Relaxed structures: Fm-3m LaS(100) on P63/mmc Mg(0001)

6 cells of LaS(100) on 12 of Mg(0001), with [01-3] along [11-20]; the film is strained by +3.2% and −3.7% in the plane and +0.3% along its normal. The learned potential PET-MAD placed the film on the substrate, for up to three pairs of terminations. DFT then relaxed up to 6 Å on each side of the interface, with the rest of the substrate held and the rest of the film rigid, and the same atoms of each slab alone.

The interface (24 La, 60 Mg and 24 S atoms), relaxed in r2SCAN+rVV10:
108
Lattice="-9.4253 0 0 3.1418 -10.8834 0 0 0 35.84" pbc="T T F"
Mg -4.713 -9.976 6.616
Mg -1.571 -9.976 6.616
Mg 1.571 -9.976 6.616
Mg -6.283 -7.255 6.616
Mg -3.142 -7.255 6.616
Mg 0 -7.255 6.616
Mg -7.854 -4.534 6.616
Mg -4.713 -4.534 6.616
Mg -1.571 -4.534 6.616
Mg -6.283 -1.814 6.616
Mg -3.142 -1.814 6.616
Mg 0 -1.814 6.616
Mg -6.282 -9.071 9.232
Mg -3.14 -9.071 9.232
Mg 0.001 -9.071 9.232
Mg -4.711 -6.35 9.232
Mg -1.57 -6.35 9.232
Mg 1.572 -6.35 9.232
Mg -6.282 -3.629 9.232
Mg -3.14 -3.629 9.232
Mg 0.001 -3.629 9.232
Mg -7.853 -0.908 9.232
Mg -4.711 -0.908 9.232
Mg -1.57 -0.908 9.232
Mg -4.713 -9.976 11.829
Mg -1.571 -9.976 11.829
Mg 1.571 -9.976 11.829
Mg -6.283 -7.256 11.829
Mg -3.142 -7.256 11.829
Mg 0 -7.256 11.829
Mg -7.854 -4.535 11.829
Mg -4.713 -4.535 11.829
Mg -1.571 -4.535 11.829
Mg -6.284 -1.814 11.829
Mg -3.142 -1.814 11.829
Mg 0 -1.814 11.829
Mg -6.24 -3.637 14.333
Mg -4.681 -0.899 14.348
Mg -6.271 -9.055 14.447
Mg -3.154 -9.079 14.425
Mg 0 -9.076 14.38
Mg 1.587 -6.379 14.36
Mg -1.558 -6.336 14.408
Mg -0.007 -3.598 14.394
Mg -7.893 -0.899 14.405
Mg -1.562 -0.929 14.449
Mg -4.715 -6.321 14.475
Mg -3.151 -3.636 14.457
Mg -7.799 -4.555 16.76
Mg -6.268 -1.833 16.761
Mg -1.572 -9.996 16.948
Mg 1.566 -9.992 16.972
Mg -3.091 -7.256 16.981
Mg 0.028 -7.256 16.951
Mg -1.541 -4.566 17.032
Mg -4.68 -9.979 17.149
Mg -3.154 -1.81 17.056
Mg -6.289 -7.266 17.178
Mg 0.054 -1.895 17.408
Mg -4.743 -4.481 17.478
La 1.311 -5.037 20.071
La -5.97 -1.375 20.077
La 2.894 -10.44 20.23
La -0.762 -8.647 20.165
La -2.333 -3.211 20.233
La -4.406 -6.852 20.25
S -3.643 -9.573 20.415
S 2.124 -7.722 20.416
S -1.532 -5.927 20.414
S -5.202 -4.119 20.362
S 0.544 -2.292 20.378
S -3.127 -0.487 20.41
S 2.897 -10.46 23.212
S -0.76 -8.648 23.196
S -4.418 -6.837 23.225
S 1.341 -5.013 23.155
S -2.329 -3.206 23.218
S -6 -1.4 23.159
La -3.645 -9.562 23.297
La 2.125 -7.735 23.299
La -1.543 -5.926 23.291
La -5.204 -4.118 23.282
La 0.544 -2.297 23.293
La -3.12 -0.487 23.291
La 2.906 -10.462 26.203
S -3.643 -9.556 26.194
La -0.759 -8.648 26.203
S 2.116 -7.742 26.194
La -4.425 -6.835 26.203
S -1.549 -5.928 26.194
La 1.335 -5.021 26.203
S -5.214 -4.114 26.194
La -2.33 -3.207 26.203
S 0.545 -2.3 26.194
La -5.996 -1.393 26.203
S -3.12 -0.486 26.194
La -3.643 -9.557 29.004
La 2.116 -7.743 29.004
La -1.549 -5.929 29.004
La -5.214 -4.115 29.004
La 0.545 -2.301 29.004
La -3.12 -0.487 29.004
S 2.903 -10.464 29.262
S -0.762 -8.65 29.262
S -4.428 -6.836 29.262
S 1.332 -5.022 29.262
S -2.333 -3.208 29.262
S -5.998 -1.394 29.262

The strained slab of Fm-3m LaS(100) alone (24 La and 24 S atoms), relaxed in r2SCAN+rVV10:
48
Lattice="-9.4253 0 0 3.1418 -10.8834 0 0 0 22.4" pbc="T T F"
S -3.64 -9.553 6.671
S 2.121 -7.739 6.671
S -1.545 -5.925 6.67
S -5.211 -4.112 6.671
S 0.55 -2.298 6.671
S -3.116 -0.484 6.67
La 2.905 -10.461 6.918
La -0.759 -8.646 6.918
La -4.424 -6.832 6.918
La 1.334 -5.019 6.918
La -2.331 -3.205 6.918
La -5.995 -1.391 6.918
La -3.639 -9.554 9.694
La 2.118 -7.741 9.695
La -1.545 -5.926 9.694
La -5.21 -4.112 9.695
La 0.548 -2.299 9.695
La -3.117 -0.485 9.694
S 2.906 -10.461 9.751
S -0.76 -8.647 9.751
S -4.426 -6.834 9.751
S 1.335 -5.019 9.751
S -2.331 -3.205 9.751
S -5.997 -1.392 9.751
La 2.907 -10.463 12.662
S -3.643 -9.556 12.654
La -0.759 -8.649 12.662
S 2.117 -7.743 12.654
La -4.424 -6.835 12.662
S -1.548 -5.929 12.654
La 1.336 -5.021 12.662
S -5.214 -4.115 12.654
La -2.329 -3.207 12.662
S 0.546 -2.301 12.654
La -5.995 -1.393 12.662
S -3.119 -0.487 12.654
La -3.643 -9.557 15.463
La 2.117 -7.743 15.463
La -1.548 -5.929 15.463
La -5.213 -4.115 15.463
La 0.546 -2.301 15.463
La -3.119 -0.488 15.463
S 2.904 -10.464 15.721
S -0.761 -8.65 15.721
S -4.427 -6.837 15.721
S 1.333 -5.023 15.721
S -2.332 -3.209 15.721
S -5.998 -1.395 15.721
